Relaxed point defects in La2Hf2O7 (Fd-3m)

Each is one defect in a periodic cell, named by the atoms that it adds and removes. Nearby atoms may have rearranged, and its site needn't be the most stable one. Unless it was free, the lattice is the bulk crystal's, which may come from another functional.

Hf in place of one O atom (Hf17La16O55, charge +3, atomic moments summing to 0.8 μB), loosely relaxed in r2SCAN:
88
Lattice="0 10.7733 0 -10.7733 0 0 0 0 10.7733" pbc="T T T"
Hf -8.091 8.082 0.03
La -2.695 8.122 0.007
O -1.336 4.056 0.817
O -6.642 9.687 1.115
O -9.413 1.37 1.32
O -1.74 1.376 1.317
O -4.016 3.648 1.317
O -9.451 4.549 1.317
O -0.884 6.714 1.336
O -4.027 6.751 1.316
O -3.965 10.127 1.324
O -7.228 6.74 1.383
O -9.406 8.869 1.411
O -6.769 3.988 1.752
O -1.278 9.415 1.788
La -10.748 2.762 2.646
Hf -5.343 2.896 2.649
La -2.641 5.405 2.635
Hf -5.422 0.017 2.677
Hf -2.441 0.026 2.668
Hf -8.122 5.347 2.676
Hf -0.024 7.996 2.695
La -5.487 7.766 2.806
La -8.485 10.641 2.821
O -3.965 1.371 3.338
O -9.452 6.679 3.544
O -6.641 1.578 3.784
O -8.878 3.948 3.978
O -1.339 4.055 4.021
O -1.407 7.231 4.014
O -6.723 9.488 3.977
O -3.633 9.517 3.953
O -1.28 0.903 4.054
O -4.505 4.027 4.079
O -6.776 6.152 4.074
O -10.036 9.361 4.104
O -9.405 1.279 4.592
O -4.091 6.74 4.56
La -2.696 2.685 5.346
Hf -2.747 8.121 5.346
Hf -8.088 2.659 5.38
Hf -5.386 5.36 5.443
La -0.054 5.408 5.395
La -8.086 8.052 5.41
Hf -0.023 10.768 5.471
La -5.488 10.657 5.703
O -6.71 3.976 6.196
O -1.407 9.452 6.24
O -7.228 1.307 6.726
O -4.027 1.372 6.72
O -9.398 3.493 6.682
O -9.435 6.749 6.71
O -1.874 6.769 6.696
O -4.093 8.899 6.725
O -0.883 1.356 6.751
O -4.044 4.534 6.755
O -6.274 6.71 6.756
O -9.45 9.914 6.786
O -1.323 4.079 7.182
O -6.775 9.391 7.317
Hf -0.015 2.729 8.049
Hf -8.122 0.014 8.118
La -2.64 0.058 8.062
La -5.346 2.76 8.06
La -8.094 5.399 8.061
Hf -2.674 5.406 8.058
Hf -5.386 8.023 8.107
La -0.052 8.065 8.06
O -9.451 1.375 8.91
O -4.043 6.709 8.927
O -1.335 1.881 9.411
O -9.914 4.088 9.378
O -6.743 4.078 9.387
O -3.507 4.054 9.413
O -1.324 6.28 9.388
O -4.504 9.389 9.438
O -1.337 9.445 9.411
O -6.771 0.934 9.482
O -6.709 7.27 9.49
O -8.879 9.487 9.517
O -4.015 1.377 9.821
O -9.398 6.781 9.966
Hf -5.341 0.044 10.571
La -10.748 0.049 10.701
La -8.18 2.769 10.695
La -5.346 5.407 10.704
Hf -0.015 5.415 10.739
Hf -2.678 2.713 10.755

Hf in place of one O atom (Hf17La16O55, charge +1, atomic moments summing to 0.7 μB), loosely relaxed in r2SCAN:
88
Lattice="0 10.7733 0 -10.7733 0 0 0 0 10.7733" pbc="T T T"
Hf -8.042 8.111 0.04
La -2.701 8.133 0.014
O -1.337 4.05 0.82
O -6.644 9.479 0.953
O -9.447 1.403 1.286
O -1.775 1.369 1.327
O -4.02 3.641 1.329
O -9.454 4.54 1.323
O -4.003 6.732 1.289
O -0.876 6.717 1.338
O -3.967 10.06 1.314
O -7.249 6.695 1.352
O -9.419 8.861 1.394
O -6.78 3.979 1.763
O -1.29 9.42 1.807
Hf -5.475 0.051 2.639
La -10.768 2.757 2.644
Hf -2.505 0.008 2.689
Hf -5.356 2.88 2.674
Hf -8.118 5.345 2.68
La -2.66 5.412 2.654
La -5.487 7.836 2.742
Hf -0.02 8.007 2.699
La -8.474 10.676 2.778
O -3.972 1.376 3.418
O -9.455 6.672 3.528
O -1.289 0.889 4.049
O -6.643 1.744 3.989
O -8.912 3.965 3.993
O -1.334 4.061 4.024
O -1.397 7.221 4.018
O -6.735 9.512 3.954
O -3.591 9.484 3.98
O -4.473 4.044 4.091
O -6.773 6.146 4.064
O -10.025 9.338 4.126
O -9.416 1.295 4.597
O -4.082 6.743 4.554
La -2.703 2.684 5.342
Hf -8.039 2.648 5.353
Hf -5.384 5.369 5.428
La -0.011 5.386 5.394
La -8.058 8.083 5.395
Hf -2.742 8.113 5.351
Hf -0.019 10.765 5.458
La -5.479 10.728 5.621
O -6.716 4.006 6.222
O -1.396 9.447 6.247
O -4.002 1.402 6.743
O -9.403 3.519 6.696
O -6.255 6.722 6.743
O -9.427 6.751 6.709
O -1.866 6.758 6.707
O -4.079 8.91 6.722
O -7.248 1.337 6.768
O -0.873 1.35 6.752
O -4.046 4.54 6.76
O -9.45 9.925 6.788
O -1.328 4.069 7.191
O -6.774 9.4 7.311
Hf -0.001 2.728 8.043
Hf -8.118 0.009 8.118
La -2.663 0.034 8.052
La -5.353 2.745 8.069
La -8.089 5.399 8.058
Hf -2.675 5.405 8.059
Hf -5.383 8.04 8.093
La -0.016 8.062 8.079
O -9.455 1.367 8.918
O -4.047 6.705 8.918
O -1.335 1.879 9.421
O -9.917 4.08 9.385
O -6.734 4.078 9.389
O -3.516 4.05 9.419
O -1.326 6.27 9.394
O -4.473 9.378 9.42
O -1.332 9.443 9.406
O -6.78 0.926 9.484
O -6.712 7.252 9.461
O -8.91 9.474 9.5
O -4.021 1.366 9.833
O -9.404 6.77 9.941
Hf -5.357 0.02 10.588
La -10.77 0.055 10.706
La -8.154 2.76 10.708
La -5.353 5.404 10.715
Hf 0 5.423 10.738
Hf -2.685 2.709 10.761

Hf in place of one O atom (Hf17La16O55, charge +5, atomic moments summing to 0.6 μB), loosely relaxed in r2SCAN:
88
Lattice="0 10.7733 0 -10.7733 0 0 0 0 10.7733" pbc="T T T"
O -1.359 4.066 0.827
O -9.385 1.367 1.323
O -1.675 1.391 1.302
O -4.026 3.646 1.296
O -9.465 4.545 1.317
O -0.868 6.72 1.334
O -4.043 6.765 1.337
O -6.508 9.919 1.262
O -3.915 10.239 1.261
O -7.262 6.75 1.394
O -9.372 8.865 1.411
O -6.77 3.981 1.767
O -1.258 9.415 1.781
Hf -2.373 0.063 2.629
La -2.61 5.416 2.628
La -10.735 2.758 2.662
Hf -5.298 2.945 2.675
Hf -8.146 5.323 2.677
Hf -0.005 8.003 2.697
La -8.44 10.651 2.813
Hf -5.278 10.707 2.755
La -5.539 7.635 2.851
O -3.916 1.43 3.214
O -6.508 1.426 3.542
O -9.451 6.679 3.569
O -3.772 9.601 3.867
O -8.895 3.947 4.002
O -1.343 4.055 4.023
O -1.424 7.264 4.002
O -6.619 9.468 3.995
O -1.261 0.909 4.053
O -4.508 4.055 4.078
O -6.778 6.088 4.071
O -10.001 9.353 4.113
O -9.372 1.281 4.599
O -4.114 6.749 4.573
La -2.67 2.698 5.373
La -0.071 5.417 5.388
La -8.154 8.063 5.405
Hf -2.745 8.1 5.366
Hf -8.176 2.713 5.471
Hf -5.398 5.358 5.477
Hf -0.005 10.769 5.463
La -5.536 10.613 5.828
O -6.722 3.967 6.21
O -1.425 9.466 6.207
O -7.261 1.295 6.712
O -4.044 1.353 6.698
O -0.867 1.36 6.745
O -9.431 3.553 6.719
O -9.451 6.753 6.711
O -1.905 6.782 6.685
O -4.116 8.888 6.713
O -4.051 4.522 6.761
O -6.297 6.706 6.76
O -9.45 9.894 6.785
O -1.345 4.075 7.18
O -6.78 9.393 7.369
La -2.609 0.068 8.047
Hf -8.145 0.015 8.141
Hf -0.052 2.725 8.077
La -5.34 2.768 8.068
La -8.1 5.403 8.062
Hf -2.686 5.399 8.067
Hf -5.398 7.99 8.107
La -0.073 8.077 8.051
O -9.465 1.376 8.913
O -4.052 6.704 8.939
O -1.358 1.873 9.402
O -9.934 4.07 9.397
O -6.743 4.081 9.386
O -3.5 4.053 9.414
O -1.345 6.283 9.393
O -4.506 9.39 9.406
O -1.344 9.446 9.412
O -6.77 0.921 9.487
O -6.721 7.262 9.5
O -8.894 9.466 9.519
O -4.025 1.397 9.821
O -9.433 6.747 9.91
Hf -5.296 0.016 10.52
La -10.735 0.033 10.707
La -8.21 2.795 10.672
La -5.339 5.398 10.696
Hf -0.052 5.388 10.743
Hf -2.677 2.715 10.753
Hf -8.178 7.994 10.751
La -2.671 8.097 10.77

Hf in place of one O atom (Hf17La16O55, charge -1, atomic moments summing to 0.8 μB), loosely relaxed in r2SCAN:
88
Lattice="0 10.7733 0 -10.7733 0 0 0 0 10.7733" pbc="T T T"
Hf -8.035 8.145 0.04
La -2.725 8.141 0.03
Hf -2.781 2.634 0.06
O -1.341 4.022 0.828
O -6.728 9.536 0.949
O -9.462 1.395 1.294
O -1.708 1.361 1.331
O -3.987 3.789 1.338
O -9.438 4.542 1.334
O -4.002 6.699 1.295
O -0.867 6.715 1.345
O -7.234 6.728 1.351
O -9.46 8.893 1.364
O -4.078 9.724 1.353
O -6.745 3.996 1.766
O -1.356 9.439 1.829
Hf -5.542 0.151 2.544
Hf -2.691 0.073 2.621
La -0.015 2.74 2.641
Hf -5.279 2.845 2.614
Hf -8.094 5.369 2.679
La -2.656 5.419 2.669
La -5.416 7.919 2.716
Hf -0.054 8.049 2.687
La -8.428 10.681 2.783
O -9.432 6.718 3.506
O -4.077 1.339 3.745
O -6.727 1.745 3.93
O -1.356 0.867 4.029
O -8.916 4.007 4.007
O -1.326 4.055 4.039
O -1.364 7.204 4.042
O -3.496 9.446 4.019
O -6.713 9.488 3.979
O -4.454 4.065 4.075
O -6.758 6.174 4.057
O -10.02 9.363 4.103
O -9.46 1.328 4.569
O -4.059 6.743 4.552
Hf -8.035 2.652 5.32
La -2.726 2.662 5.325
Hf -0.054 0.004 5.418
Hf -5.376 5.374 5.402
La -0.007 5.367 5.404
La -8.04 8.094 5.372
Hf -2.717 8.102 5.362
La -5.415 10.748 5.546
O -6.717 4.009 6.193
O -1.365 9.424 6.265
O -7.234 1.34 6.736
O -9.405 3.514 6.702
O -6.245 6.72 6.744
O -1.84 6.734 6.731
O -9.413 6.753 6.71
O -4.061 8.906 6.72
O -9.433 9.95 6.748
O -0.867 1.346 6.753
O -4.002 1.392 6.768
O -4.048 4.544 6.76
O -1.324 4.06 7.225
O -6.758 9.408 7.292
La -2.656 0.022 8.046
Hf -8.095 0.012 8.095
La -5.35 2.745 8.055
Hf -0.007 2.711 8.074
La -8.098 5.387 8.076
Hf -2.678 5.38 8.086
Hf -5.376 8.062 8.091
La -0.006 8.061 8.099
O -9.438 1.357 8.918
O -4.05 6.705 8.916
O -1.341 1.871 9.445
O -3.537 4.031 9.435
O -9.913 4.074 9.392
O -6.743 4.067 9.396
O -1.325 6.245 9.407
O -4.453 9.393 9.399
O -1.325 9.43 9.411
O -6.744 0.921 9.468
O -6.716 7.274 9.457
O -8.915 9.459 9.459
O -3.987 1.354 9.679
O -9.405 6.763 9.945
Hf -5.28 0.079 10.622
La -0.015 0.052 10.725
La -5.353 5.409 10.72
La -8.112 2.716 10.75
Hf -0.007 5.391 10.755

Hf in place of one O atom (Hf17La16O55, charge -3, atomic moments summing to 0.6 μB), loosely relaxed in r2SCAN:
88
Lattice="0 10.7733 0 -10.7733 0 0 0 0 10.7733" pbc="T T T"
La -7.943 2.676 0.018
Hf -8.028 8.148 0.046
La -2.757 8.16 0.022
Hf -2.808 2.604 0.092
O -1.311 4.011 0.826
O -6.712 9.5 0.969
O -9.433 1.417 1.274
O -1.655 1.366 1.33
O -9.427 4.551 1.323
O -4.001 6.691 1.275
O -4.051 9.714 1.33
O -3.892 3.814 1.414
O -7.266 6.72 1.351
O -0.866 6.714 1.351
O -9.452 8.89 1.365
O -6.733 4.025 1.843
O -1.35 9.434 1.822
Hf -5.263 2.755 2.536
Hf -5.453 0.066 2.627
Hf -2.703 0.092 2.602
La -0.002 2.752 2.609
Hf -8.107 5.367 2.684
La -2.662 5.436 2.685
La -5.45 7.895 2.697
Hf -0.052 8.067 2.679
La -8.38 10.712 2.748
O -9.46 6.704 3.513
O -4.051 1.362 3.752
O -1.35 0.875 4.034
O -6.711 1.726 3.965
O -8.927 4.001 4.002
O -1.322 4.059 4.033
O -1.381 7.241 4.035
O -6.725 9.49 3.976
O -3.582 9.457 4.009
O -4.497 4.057 4.061
O -6.784 6.193 4.074
O -10.005 9.357 4.108
O -4.064 6.735 4.546
O -9.452 1.326 4.571
Hf -8.029 2.644 5.313
La -2.758 2.67 5.306
Hf -2.744 8.123 5.344
Hf -0.052 0.011 5.4
Hf -5.389 5.352 5.397
La -0.013 5.368 5.403
La -8.054 8.108 5.36
La -5.45 10.769 5.57
O -6.738 4.016 6.183
O -1.383 9.432 6.227
O -7.268 1.34 6.742
O -9.424 3.525 6.685
O -6.237 6.724 6.74
O -1.876 6.739 6.72
O -9.446 6.772 6.69
O -4.065 8.914 6.73
O -0.864 1.339 6.754
O -3.998 1.411 6.777
O -4.06 4.545 6.767
O -9.457 9.944 6.76
O -1.332 4.066 7.217
O -6.785 9.391 7.272
La -2.661 0 8.028
La -8.112 5.385 8.041
Hf -8.106 0.009 8.097
Hf -0.009 2.716 8.081
Hf -2.685 5.388 8.077
La -10.763 8.059 8.119
Hf -5.391 8.068 8.114
La -5.327 2.712 8.157
O -9.427 1.368 8.91
O -4.061 6.698 8.914
O -6.79 4.142 9.32
O -6.73 0.85 9.438
O -3.523 4.019 9.446
O -9.945 4.113 9.352
O -1.331 6.25 9.399
O -4.496 9.406 9.406
O -1.318 9.434 9.411
O -1.31 1.876 9.459
O -6.732 7.288 9.455
O -8.927 9.462 9.464
O -3.888 1.277 9.656
O -9.428 6.784 9.939
La -0.007 0.092 10.715
Hf -5.263 0.156 10.712
La -5.336 5.317 10.749
Hf -0.007 5.385 10.749

Hf in place of one La atom (Hf17La15O56, charge +1), loosely relaxed in r2SCAN:
88
Lattice="0 10.7733 0 -10.7733 0 0 0 0 10.7733" pbc="T T T"
Hf -2.693 2.678 0.032
Hf -8.096 8.08 0.031
La -8.023 2.773 0.117
La -2.557 8.227 0.166
O -1.318 4.015 0.821
O -6.754 9.454 0.821
O -9.648 1.125 0.991
O -6.243 1.378 1.31
O -4.038 3.55 1.326
O -9.393 4.534 1.312
O -7.224 6.741 1.329
O -3.985 6.783 1.328
O -0.835 6.728 1.36
O -4.045 9.938 1.357
O -1.975 1.409 1.464
O -9.365 8.803 1.463
O -6.737 4.036 1.865
O -1.448 9.326 2.029
La -0.113 2.541 2.609
La -8.214 10.668 2.604
Hf -5.381 2.689 2.698
Hf -8.08 5.395 2.7
La -2.703 5.386 2.716
La -5.396 8.065 2.7
Hf -0.009 8.054 2.745
Hf -2.723 10.763 2.744
O -4.073 1.341 3.611
O -9.43 6.702 3.612
O -6.735 1.856 4.023
O -8.914 4.043 4.028
O -4.524 4.045 4.028
O -1.322 3.971 3.989
O -6.725 6.252 4.028
O -6.798 9.448 3.986
O -1.36 0.843 4.073
O -1.347 7.146 4.083
O -9.93 9.415 4.074
O -3.628 9.426 4.084
O -9.446 1.33 4.481
O -4.043 6.725 4.53
La -5.405 0.032 5.321
Hf -8.084 2.687 5.329
La -10.732 5.36 5.325
Hf -10.772 0.002 5.42
La -2.703 2.692 5.399
Hf -5.395 5.377 5.387
La -8.092 8.082 5.394
Hf -2.705 8.066 5.392
O -6.743 4.029 6.23
O -1.355 9.424 6.245
O -7.245 1.337 6.708
O -9.437 3.527 6.704
O -4.044 4.528 6.733
O -6.242 6.726 6.737
O -4.036 1.314 6.753
O -0.857 1.351 6.768
O -9.452 6.734 6.752
O -1.867 6.76 6.776
O -4.017 8.911 6.771
O -9.422 9.914 6.765
O -1.365 4.044 7.232
O -6.729 9.407 7.226
Hf -0.008 2.782 8.02
Hf -7.992 10.761 8.019
La -5.384 2.694 8.08
La -8.062 5.402 8.083
Hf -2.714 5.401 8.092
La -0.073 8.025 8.091
Hf -5.371 8.06 8.093
La -2.735 10.702 8.095
O -9.433 1.339 8.848
O -4.096 6.677 8.919
O -6.705 0.856 9.393
O -3.51 4.012 9.422
O -9.91 4.062 9.402
O -1.353 6.268 9.437
O -6.767 7.269 9.414
O -4.5 9.418 9.437
O -6.731 4.04 9.465
O -1.137 1.732 9.556
O -9.042 9.636 9.556
O -1.107 9.658 9.579
O -3.987 1.324 9.885
O -9.453 6.787 9.886
Hf -10.496 0.276 10.16
La -5.325 5.431 10.737
Hf -5.379 0.006 10.762
Hf -10.77 5.393 10.766
